Relaxed structures from a DFT study of Al on W's site at the 1/2⟨111⟩ edge dislocation in W (Im-3m)

They can include metastable forms and reference structures, such as a clean host or a free molecule. Learned potentials proposed many of the starting structures, and made any amorphous part.

The defect in the dipole's cell (AlW608), relaxed in PBEsol with the first 429 atoms held:
609
Lattice="39.8148 0 0 0.4843 31.2347 -2.5757 0 0 7.7272" pbc="T T T"
W 0.711 15.689 -1.291
W 3.355 15.82 -1.294
W 16.659 15.759 -1.286
W 6.01 15.929 -1.294
W 14.012 15.882 -1.284
W 8.679 15.984 -1.291
W 11.351 15.967 -1.287
W 27.293 19.743 -1.307
W 29.903 19.706 -1.28
W 32.508 19.807 -1.268
W 24.691 19.888 -1.308
W 22.074 20.048 -1.298
W 35.114 19.969 -1.275
W 37.748 20.111 -1.284
W 0.592 20.234 -1.29
W 19.429 20.182 -1.291
W 3.272 20.339 -1.292
W 16.762 20.297 -1.286
W 5.967 20.417 -1.292
W 11.377 20.444 -1.288
W 14.076 20.389 -1.286
W 8.672 20.455 -1.29
W 28.317 24.322 -1.302
W 25.301 24.433 -1.316
W 34.634 24.493 -1.264
W 22.467 24.559 -1.307
W 37.432 24.606 -1.277
W 0.388 24.712 -1.285
W 19.688 24.675 -1.297
W 3.152 24.807 -1.289
W 16.925 24.777 -1.291
W 5.909 24.88 -1.291
W 8.663 24.918 -1.29
W 11.415 24.911 -1.289
W 14.168 24.861 -1.289
W 28.538 28.661 -1.29
W 31.413 28.692 -1.287
W 25.661 28.755 -1.287
W 34.294 28.822 -1.287
W 22.781 28.905 -1.29
W 19.92 29.047 -1.291
W 37.164 28.962 -1.287
W 40.011 29.091 -1.287
W 3.028 29.21 -1.289
W 17.08 29.177 -1.29
W 5.849 29.31 -1.29
W 14.257 29.289 -1.29
W 8.653 29.368 -1.291
W 11.45 29.361 -1.29
W 31.744 24.36 -1.244
W 5.374 9.097 -0.057
W 7.901 9.272 -0.063
W 26.541 22.045 -0.076
W 0.574 0.068 -0.001
W 17.627 0.074 -0.002
W 3.426 0.197 -0.001
W 14.772 0.211 -0.003
W 6.273 0.311 -0.003
W 11.928 0.324 0
W 9.102 0.365 -0.002
W 37.372 4.295 -0.003
W 0.37 4.408 -0.006
W 3.21 4.536 -0.01
W 14.991 4.553 0.006
W 6.105 4.687 -0.01
W 12.079 4.715 -0.001
W 9.093 4.819 0
W 37.193 8.722 -0.002
W 39.901 8.827 -0.008
W 2.76 8.949 -0.023
W 10.375 9.293 0.041
W 37.052 13.234 0.002
W 39.701 13.363 0
W 2.523 13.502 -0.004
W 5.157 13.643 -0.005
W 7.801 13.742 -0.004
W 13.098 13.666 0.002
W 10.452 13.753 0
W 34.318 17.644 0.003
W 36.952 17.787 0.001
W 18.472 17.949 0.001
W 39.592 17.923 -0.003
W 2.43 18.047 -0.005
W 5.097 18.148 -0.005
W 15.82 18.071 0.002
W 7.779 18.21 -0.003
W 10.468 18.217 0
W 13.151 18.166 0.002
W 29.042 21.943 -0.008
W 23.981 22.227 -0.038
W 34.084 22.199 0.041
W 36.724 22.337 0.015
W 21.334 22.366 -0.014
W 18.644 22.481 -0.005
W 39.41 22.452 0.003
W 2.308 22.552 -0.002
W 5.031 22.632 -0.004
W 15.933 22.578 -0.001
W 7.758 22.681 -0.003
W 10.486 22.687 -0.001
W 13.212 22.651 0
W 27.516 26.477 0.012
W 30.499 26.459 -0.01
W 24.566 26.638 -0.007
W 33.462 26.607 0.008
W 21.699 26.785 -0.009
W 36.336 26.751 0.008
W 18.875 26.91 -0.005
W 39.164 26.873 0.003
W 2.158 26.983 0
W 16.072 27.02 -0.002
W 4.952 27.076 -0.002
W 7.733 27.134 -0.003
W 10.508 27.145 -0.002
W 13.285 27.104 -0.001
W 33.269 30.965 0
W 36.119 31.087 -0.002
W 38.972 31.217 -0.001
W 12.895 9.13 0.063
W 31.534 22.019 0.076
W 7.845 6.914 1.249
W 36.509 2.071 1.286
W 39.346 2.193 1.285
W 2.385 2.325 1.284
W 13.895 2.44 1.286
W 5.261 2.468 1.286
W 8.141 2.579 1.282
W 11.014 2.568 1.288
W 36.365 6.465 1.286
W 39.13 6.564 1.281
W 2.091 6.674 1.271
W 4.908 6.789 1.259
W 14.248 6.765 1.31
W 11.331 6.902 1.325
W 36.219 10.936 1.29
W 38.894 11.047 1.287
W 1.731 11.175 1.279
W 4.355 11.326 1.27
W 14.775 11.3 1.302
W 6.958 11.479 1.267
W 9.565 11.543 1.288
W 12.173 11.461 1.306
W 36.124 15.464 1.291
W 38.766 15.598 1.287
W 1.592 15.734 1.284
W 14.896 15.844 1.292
W 4.239 15.86 1.281
W 12.24 15.945 1.29
W 6.899 15.955 1.283
W 9.57 15.986 1.287
W 28.16 19.714 1.275
W 30.771 19.728 1.302
W 25.556 19.831 1.266
W 33.374 19.86 1.307
W 22.949 19.998 1.275
W 35.988 20.02 1.298
W 20.313 20.139 1.283
W 38.631 20.154 1.289
W 1.483 20.271 1.284
W 17.653 20.261 1.288
W 4.169 20.369 1.283
W 6.868 20.435 1.285
W 12.278 20.431 1.289
W 14.973 20.361 1.29
W 9.574 20.457 1.287
W 29.625 24.324 1.299
W 26.275 24.381 1.25
W 32.724 24.407 1.321
W 23.402 24.52 1.266
W 35.573 24.531 1.308
W 20.612 24.637 1.277
W 38.357 24.643 1.295
W 1.309 24.746 1.289
W 17.845 24.745 1.283
W 4.072 24.835 1.286
W 15.086 24.836 1.286
W 6.828 24.898 1.285
W 9.58 24.921 1.286
W 12.332 24.899 1.287
W 26.622 28.713 1.289
W 29.496 28.659 1.29
W 32.372 28.73 1.287
W 23.739 28.855 1.287
W 35.253 28.87 1.289
W 20.871 29.001 1.285
W 38.115 29.006 1.289
W 1.141 29.131 1.288
W 18.025 29.135 1.285
W 3.97 29.246 1.286
W 6.786 29.336 1.285
W 12.383 29.343 1.285
W 15.196 29.255 1.286
W 9.586 29.374 1.285
W 3.644 8.994 2.544
W 6.228 9.16 2.504
W 8.746 9.3 2.54
W 27.375 21.99 2.507
W 24.843 22.174 2.525
W 18.579 0.028 2.575
W 1.525 0.112 2.575
W 4.377 0.238 2.574
W 15.724 0.166 2.573
W 7.218 0.338 2.571
W 12.874 0.291 2.574
W 10.042 0.362 2.574
W 35.505 4.226 2.575
W 38.308 4.331 2.572
W 1.313 4.449 2.568
W 4.167 4.583 2.566
W 7.089 4.737 2.574
W 13.058 4.661 2.581
W 10.076 4.81 2.566
W 38.098 8.755 2.572
W 0.982 8.865 2.564
W 13.754 9.07 2.625
W 11.222 9.255 2.642
W 37.936 13.276 2.577
W 0.766 13.408 2.574
W 3.401 13.55 2.571
W 13.976 13.623 2.578
W 6.037 13.683 2.571
W 11.336 13.732 2.577
W 8.685 13.758 2.573
W 32.56 17.559 2.578
W 35.196 17.692 2.578
W 37.831 17.834 2.575
W 19.353 17.905 2.576
W 0.66 17.966 2.572
W 16.705 18.033 2.577
W 3.317 18.084 2.57
W 14.043 18.138 2.578
W 5.99 18.174 2.571
W 8.675 18.219 2.573
W 11.364 18.205 2.576
W 29.852 21.943 2.608
W 32.369 22.081 2.645
W 34.953 22.248 2.605
W 22.222 22.323 2.556
W 19.544 22.444 2.569
W 37.614 22.377 2.585
W 0.498 22.487 2.577
W 16.838 22.548 2.574
W 3.215 22.581 2.572
W 14.12 22.63 2.576
W 5.939 22.653 2.572
W 8.667 22.688 2.573
W 11.395 22.68 2.575
W 28.518 26.434 2.583
W 31.505 26.505 2.575
W 25.536 26.583 2.568
W 22.649 26.739 2.566
W 34.427 26.659 2.583
W 37.282 26.793 2.581
W 19.814 26.871 2.57
W 40.102 26.911 2.577
W 3.09 27.016 2.574
W 17.005 26.986 2.572
W 5.88 27.1 2.573
W 8.658 27.144 2.573
W 11.433 27.137 2.574
W 14.212 27.08 2.574
W 34.218 31.004 2.575
W 37.07 31.13 2.574
W 3.022 6.712 3.841
W 5.87 6.835 3.829
W 5.223 11.382 3.842
W 7.826 11.514 3.846
W 26.424 19.783 3.842
W 23.821 19.945 3.847
W 27.263 24.342 3.824
W 24.346 24.479 3.839
W 21.538 24.598 3.849
W 34.625 1.996 3.863
W 37.454 2.111 3.861
W 0.48 2.236 3.86
W 3.342 2.372 3.86
W 14.856 2.39 3.862
W 6.223 2.512 3.862
W 11.973 2.532 3.86
W 9.099 2.584 3.859
W 37.286 6.497 3.86
W 0.238 6.599 3.854
W 8.96 6.919 3.85
W 12.319 6.864 3.899
W 37.113 10.971 3.865
W 39.78 11.088 3.86
W 2.609 11.222 3.852
W 13.041 11.413 3.883
W 10.437 11.53 3.874
W 34.358 15.382 3.868
W 37.005 15.508 3.865
W 39.646 15.643 3.862
W 2.473 15.778 3.858
W 15.778 15.802 3.867
W 5.124 15.897 3.857
W 13.127 15.916 3.867
W 7.788 15.974 3.86
W 10.46 15.981 3.864
W 29.031 19.7 3.86
W 31.639 19.763 3.882
W 34.242 19.916 3.879
W 21.195 20.095 3.856
W 36.866 20.067 3.87
W 18.542 20.222 3.863
W 39.518 20.195 3.863
W 2.377 20.306 3.859
W 15.868 20.331 3.865
W 5.068 20.395 3.859
W 7.77 20.447 3.861
W 13.178 20.412 3.865
W 10.476 20.453 3.863
W 30.748 24.329 3.899
W 33.686 24.453 3.89
W 36.505 24.568 3.879
W 18.767 24.71 3.857
W 39.28 24.678 3.868
W 2.231 24.778 3.863
W 16.005 24.808 3.861
W 4.99 24.859 3.861
W 7.746 24.911 3.861
W 10.498 24.919 3.862
W 13.25 24.882 3.862
W 27.58 28.676 3.862
W 30.454 28.664 3.868
W 24.7 28.804 3.863
W 33.333 28.774 3.864
W 36.209 28.917 3.865
W 21.824 28.954 3.861
W 39.063 29.049 3.864
W 18.971 29.092 3.86
W 2.086 29.171 3.863
W 16.137 29.217 3.861
W 4.91 29.28 3.861
W 13.319 29.319 3.861
W 7.72 29.356 3.861
W 10.518 29.371 3.861
W 16.676 0.12 5.149
W 5.325 0.277 5.149
W 13.822 0.253 5.149
W 8.161 0.356 5.148
W 36.438 4.259 5.149
W 39.246 4.369 5.146
W 2.259 4.491 5.142
W 5.133 4.634 5.141
W 11.078 4.768 5.137
W 39.001 8.79 5.146
W 1.873 8.905 5.135
W 4.513 9.043 5.108
W 7.064 9.223 5.073
W 1.645 13.455 5.149
W 4.278 13.598 5.146
W 6.918 13.717 5.147
W 38.711 17.879 5.149
W 1.544 18.008 5.147
W 4.206 18.118 5.146
W 6.884 18.195 5.147
W 28.222 21.951 5.107
W 25.703 22.115 5.086
W 23.107 22.277 5.124
W 20.442 22.406 5.141
W 17.742 22.515 5.148
W 4.122 22.608 5.147
W 6.848 22.669 5.148
W 29.501 26.424 5.149
W 23.604 26.691 5.143
W 20.755 26.829 5.144
W 17.939 26.949 5.147
W 6.806 27.119 5.148
W 9.583 27.148 5.149
W 15.141 27.052 5.149
W 39.438 0.025 5.15
W 2.475 0.155 5.151
W 10.984 0.347 5.151
W 14.028 4.606 5.156
W 8.095 4.783 5.159
W 12.057 9.2 5.225
W 9.556 9.3 5.156
W 36.167 13.195 5.154
W 38.819 13.319 5.152
W 14.854 13.577 5.154
W 12.218 13.703 5.154
W 9.568 13.762 5.15
W 33.439 17.599 5.154
W 36.074 17.739 5.153
W 17.589 17.992 5.153
W 14.932 18.106 5.154
W 9.572 18.221 5.15
W 12.259 18.189 5.153
W 30.696 21.97 5.212
W 33.223 22.145 5.207
W 35.836 22.293 5.172
W 38.511 22.415 5.157
W 1.403 22.52 5.151
W 15.027 22.606 5.151
W 9.577 22.69 5.15
W 12.304 22.668 5.151
W 26.515 26.529 5.15
W 32.489 26.555 5.159
W 35.384 26.706 5.16
W 38.225 26.834 5.155
W 1.223 26.947 5.152
W 4.022 27.047 5.15
W 12.358 27.123 5.15
W 32.322 30.931 5.152
W 35.168 31.045 5.15
W 38.021 31.173 5.15
W 35.567 2.032 6.438
W 38.399 2.151 6.436
W 1.431 2.28 6.436
W 15.814 2.339 6.439
W 4.301 2.42 6.437
W 12.933 2.49 6.436
W 7.182 2.55 6.436
W 10.057 2.582 6.439
W 38.208 6.53 6.435
W 1.163 6.636 6.426
W 3.961 6.749 6.413
W 6.849 6.882 6.393
W 38.005 11.008 6.439
W 0.849 11.131 6.433
W 3.483 11.273 6.424
W 6.089 11.435 6.417
W 8.694 11.537 6.429
W 35.241 15.422 6.443
W 37.886 15.553 6.44
W 13.293 6.811 6.466
W 10.273 6.922 6.451
W 13.906 11.357 6.457
W 11.304 11.501 6.455
W 19.299 15.621 -1.288
W 26.242 4.12 0.003
W 29.005 4.103 -0.001
W 31.788 4.123 0.002
W 23.457 4.196 0.001
W 34.572 4.196 -0.001
W 20.66 4.297 0.002
W 17.842 4.416 0.005
W 23.59 8.639 -0.027
W 26.304 8.575 0.019
W 29.014 8.553 0.008
W 31.745 8.574 0
W 34.472 8.634 0.003
W 20.857 8.729 0.006
W 18.158 8.838 0.005
W 15.489 8.968 0.027
W 29.017 13.015 -0.002
W 31.711 13.047 0.002
W 23.665 13.134 -0.006
W 26.341 13.055 -0.001
W 34.389 13.123 0.003
W 21.009 13.25 -0.004
W 18.365 13.383 -0.002
W 15.732 13.528 0.002
W 26.378 17.54 -0.005
W 29.028 17.48 -0.001
W 31.679 17.525 0.003
W 23.743 17.666 -0.004
W 21.11 17.814 -0.002
W 27.61 30.897 -0.002
W 30.435 30.886 0.002
W 24.774 30.991 0.001
W 21.92 31.125 0
W 25.276 1.93 1.288
W 28.079 1.871 1.287
W 30.874 1.888 1.287
W 22.457 2.026 1.29
W 33.685 1.962 1.288
W 19.625 2.154 1.29
W 16.77 2.29 1.288
W 28.102 6.325 1.286
W 30.848 6.333 1.288
W 22.589 6.436 1.292
W 25.347 6.361 1.288
W 33.604 6.384 1.288
W 19.832 6.534 1.293
W 17.06 6.646 1.301
W 25.418 10.832 1.284
W 28.122 10.79 1.284
W 30.824 10.795 1.288
W 33.527 10.847 1.29
W 22.726 10.914 1.286
W 20.056 11.02 1.287
W 17.403 11.149 1.293
W 25.47 15.322 1.282
W 28.137 15.263 1.284
W 30.807 15.268 1.288
W 33.473 15.345 1.292
W 22.817 15.442 1.283
W 20.178 15.575 1.287
W 17.539 15.713 1.29
W 27.161 4.11 2.576
W 29.935 4.101 2.577
W 32.714 4.143 2.576
W 24.381 4.164 2.573
W 21.6 4.266 2.579
W 18.782 4.373 2.579
W 15.947 4.506 2.583
W 24.465 8.615 2.555
W 27.18 8.564 2.599
W 29.927 8.555 2.572
W 32.653 8.59 2.58
W 21.764 8.696 2.568
W 35.381 8.661 2.576
W 19.055 8.8 2.582
W 16.376 8.921 2.593
W 27.23 13.034 2.573
W 29.918 13.022 2.577
W 24.55 13.106 2.568
W 32.605 13.067 2.578
W 21.896 13.204 2.572
W 35.279 13.158 2.579
W 19.245 13.339 2.573
W 16.609 13.478 2.577
W 27.261 17.51 2.571
W 29.913 17.485 2.576
W 24.621 17.62 2.572
W 21.989 17.764 2.573
W 28.553 30.882 2.576
W 31.376 30.905 2.579
W 25.721 30.953 2.576
W 22.872 31.079 2.577
W 20.017 31.217 2.575
W 26.324 10.831 3.848
W 26.212 1.904 3.864
W 29.007 1.872 3.863
W 31.809 1.907 3.863
W 23.399 1.99 3.865
W 20.57 2.111 3.866
W 17.725 2.244 3.865
W 26.273 6.325 3.852
W 29.015 6.324 3.862
W 31.765 6.347 3.865
W 23.532 6.433 3.877
W 34.524 6.407 3.863
W 20.75 6.496 3.865
W 17.988 6.609 3.874
W 15.193 6.724 3.884
W 29.021 10.785 3.861
W 31.724 10.806 3.865
W 23.64 10.859 3.871
W 34.426 10.874 3.866
W 20.944 10.987 3.859
W 18.285 11.102 3.868
W 15.648 11.247 3.875
W 26.356 15.296 3.858
W 29.024 15.253 3.861
W 31.697 15.287 3.865
W 23.7 15.399 3.858
W 21.057 15.53 3.861
W 18.419 15.667 3.864
W 22.523 4.224 5.149
W 22.641 8.668 5.148
W 25.444 13.079 5.147
W 22.775 13.175 5.144
W 20.126 13.293 5.148
W 28.144 17.489 5.149
W 25.499 17.577 5.147
W 22.866 17.715 5.148
W 26.666 30.92 5.15
W 25.312 4.139 5.152
W 28.09 4.097 5.155
W 30.86 4.11 5.153
W 33.643 4.167 5.152
W 19.723 4.335 5.154
W 16.897 4.46 5.159
Al 25.385 8.591 5.151
W 28.133 8.556 5.153
W 30.833 8.562 5.154
W 33.566 8.61 5.153
W 36.286 8.691 5.152
W 19.957 8.762 5.153
W 17.262 8.878 5.165
W 14.618 9.017 5.187
W 28.128 13.027 5.153
W 30.815 13.031 5.153
W 33.498 13.093 5.154
W 17.487 13.43 5.151
W 30.795 17.499 5.153
W 20.233 17.858 5.151
W 29.493 30.878 5.152
W 23.823 31.034 5.153
W 20.967 31.169 5.151
W 27.145 1.884 6.44
W 29.943 1.875 6.439
W 32.746 1.933 6.439
W 24.339 1.959 6.441
W 21.518 2.071 6.441
W 18.676 2.198 6.442
W 29.934 6.322 6.442
W 27.163 6.356 6.428
W 32.684 6.364 6.439
W 35.444 6.434 6.439
W 21.673 6.469 6.444
W 18.911 6.571 6.446
W 27.199 10.774 6.424
W 29.923 10.792 6.442
W 32.626 10.823 6.44
W 21.835 10.946 6.438
W 24.512 10.874 6.447
W 35.323 10.904 6.442
W 19.17 11.06 6.439
W 16.523 11.196 6.448
W 27.245 15.275 6.436
W 29.917 15.258 6.439
W 32.585 15.313 6.443
W 24.584 15.359 6.434
W 21.939 15.482 6.436
W 24.422 6.365 6.452
W 16.128 6.685 6.456

The defect in the perfect supercell (AlW215), relaxed in PBEsol with the first 40 atoms held:
216
Lattice="21.8559 0 0 10.9279 20.0759 3.8636 0 0 7.7272" pbc="T T T"
W 13.66 0 0
W 14.571 0 2.576
W 14.571 8.923 2.576
W 9.107 13.384 2.576
W 11.839 13.384 2.576
W 14.571 13.384 2.576
W 17.303 13.384 2.576
W 13.66 2.231 3.864
W 13.66 6.692 3.864
W 13.66 11.153 3.864
W 21.856 15.615 3.864
W 24.588 15.615 3.864
W 27.32 15.615 3.864
W 12.749 0 5.152
W 12.749 8.923 5.152
W 10.017 13.384 5.152
W 12.749 13.384 5.152
W 15.481 13.384 5.152
W 18.213 13.384 5.152
W 23.677 17.845 5.152
W 26.409 17.845 5.152
W 11.839 11.153 6.439
W 14.571 11.153 6.439
W 20.035 15.615 6.439
W 22.767 15.615 6.439
W 25.499 15.615 6.439
W 28.231 15.615 6.439
W 13.66 8.923 7.727
W 10.928 13.384 7.727
W 13.66 13.384 7.727
W 16.392 13.384 7.727
W 24.588 17.845 7.727
W 12.749 11.153 9.015
W 15.481 11.153 9.015
W 20.945 15.615 9.015
W 23.677 15.615 9.015
W 26.409 15.615 9.015
W 29.141 15.615 9.015
W 22.767 17.845 10.303
W 25.499 17.845 10.303
W 2.733 -0.002 0.002
W 5.465 -0.001 0.005
W 8.194 0.002 0.001
W 10.928 0 0
W 16.393 0.001 0
W 19.127 0.003 0
W 1.815 2.208 1.304
W 7.286 2.226 1.292
W 10.014 2.232 1.287
W 12.75 2.231 1.289
W 15.481 2.231 1.288
W 18.217 2.233 1.288
W 20.948 2.234 1.29
W 4.534 2.254 1.279
W 7.286 6.694 1.291
W 10.015 6.69 1.287
W 12.75 6.692 1.289
W 15.481 6.692 1.288
W 18.216 6.691 1.288
W 20.947 6.691 1.289
W 23.67 6.711 1.299
W 0.913 0.004 2.576
W 3.648 0 2.581
W 6.368 0.007 2.577
W 9.106 -0.001 2.578
W 11.838 0.001 2.575
W 17.304 0.001 2.576
W 20.037 0.002 2.576
W 3.655 4.461 2.598
W 6.37 4.461 2.584
W 9.105 4.461 2.576
W 11.838 4.461 2.577
W 14.571 4.462 2.577
W 17.306 4.461 2.573
W 20.037 4.463 2.58
W 22.787 4.461 2.551
W 6.368 8.916 2.575
W 9.105 8.922 2.577
W 11.838 8.922 2.576
W 17.303 8.922 2.576
W 20.037 8.922 2.574
W 22.768 8.919 2.573
W 25.502 8.923 2.578
W 22.767 13.383 2.576
W 28.231 13.383 2.576
W 2.732 2.23 3.866
W 5.468 2.23 3.863
W 8.194 2.232 3.865
W 10.928 2.232 3.864
W 16.393 2.232 3.864
W 19.127 2.233 3.865
W 21.853 2.23 3.869
W 5.468 6.693 3.86
W 8.194 6.69 3.864
W 10.927 6.691 3.864
W 16.393 6.691 3.863
W 19.126 6.691 3.864
W 21.853 6.694 3.865
W 24.589 6.693 3.863
W 24.587 11.148 3.863
W 8.195 11.152 3.863
W 10.928 11.152 3.864
W 16.392 11.153 3.864
W 19.125 11.153 3.864
W 21.854 11.156 3.865
W 27.32 11.155 3.862
W 10.929 15.616 3.865
W 13.66 15.615 3.864
W 16.392 15.615 3.864
W 19.123 15.615 3.865
W 30.053 15.615 3.863
W 7.284 4.46 5.148
W 20.951 4.462 5.144
W 23.666 4.462 5.13
W 23.672 8.923 5.147
W 1.819 0 5.15
W 4.553 0.004 5.155
W 7.284 0.001 5.154
W 10.017 0.001 5.152
W 15.482 0.001 5.152
W 18.215 0.001 5.151
W 20.953 0.007 5.153
W 4.534 4.462 5.178
W 10.015 4.462 5.155
W 12.75 4.461 5.151
W 15.482 4.462 5.151
W 18.216 4.462 5.153
W 7.283 8.921 5.152
W 10.016 8.921 5.152
W 15.482 8.922 5.152
W 18.215 8.924 5.15
W 20.953 8.916 5.151
W 26.408 8.919 5.152
W 7.286 13.384 5.152
W 20.946 13.383 5.151
W 23.679 13.385 5.152
W 26.409 13.384 5.15
W 10.019 17.848 5.154
W 12.75 17.849 5.154
W 15.482 17.846 5.152
W 18.215 17.846 5.152
W 20.945 17.846 5.152
W 29.142 17.846 5.152
W 3.651 2.212 6.429
W 6.374 2.232 6.439
W 9.105 2.232 6.44
W 11.839 2.231 6.44
W 14.57 2.231 6.439
W 17.305 2.233 6.441
W 20.034 2.229 6.437
W 6.372 6.689 6.438
W 9.104 6.69 6.44
W 11.839 6.691 6.44
W 14.571 6.692 6.439
W 17.306 6.691 6.441
W 20.035 6.697 6.436
W 22.787 6.669 6.45
W 25.507 6.715 6.425
W 6.373 11.151 6.438
W 9.107 11.153 6.439
W 17.303 11.153 6.44
W 20.034 11.153 6.44
W 22.766 11.153 6.439
W 25.498 11.15 6.438
W 9.107 15.615 6.439
W 11.839 15.615 6.441
W 14.569 15.614 6.439
W 17.302 15.616 6.44
W 22.787 2.255 6.453
W -0.002 -0.001 7.725
Al 2.733 4.462 7.728
W 5.491 4.459 7.732
W 8.192 4.46 7.73
W 10.93 4.461 7.728
W 13.66 4.462 7.728
W 16.391 4.462 7.728
W 19.129 4.462 7.725
W 21.83 4.464 7.724
W 5.466 8.923 7.73
W 8.194 8.92 7.728
W 10.927 8.922 7.728
W 16.393 8.922 7.727
W 19.126 8.921 7.727
W 21.855 8.924 7.723
W 24.588 8.925 7.727
W 8.195 13.384 7.728
W 19.125 13.384 7.726
W 21.856 13.384 7.727
W 24.588 13.384 7.727
W 27.319 13.383 7.727
W 10.928 17.844 7.729
W 16.394 17.843 7.727
W 19.123 17.846 7.728
W 21.857 17.846 7.728
W 27.32 17.846 7.727
W 30.053 17.847 7.728
W 13.661 17.851 7.729
W 4.534 6.668 9.002
W 7.286 11.153 9.014
W 10.017 11.152 9.015
W 18.213 11.153 9.015
W 20.947 11.151 9.015
W 23.678 11.151 9.015
W 26.409 11.153 9.014
W 10.017 15.616 9.015
W 12.75 15.614 9.017
W 15.481 15.616 9.015
W 18.213 15.614 9.016
W 20.035 13.385 10.302
W 25.498 13.384 10.302
W 11.839 17.846 10.305
W 14.571 17.848 10.304
W 17.301 17.848 10.303
W 20.035 17.845 10.303
W 28.231 17.847 10.303
W 30.962 17.846 10.305
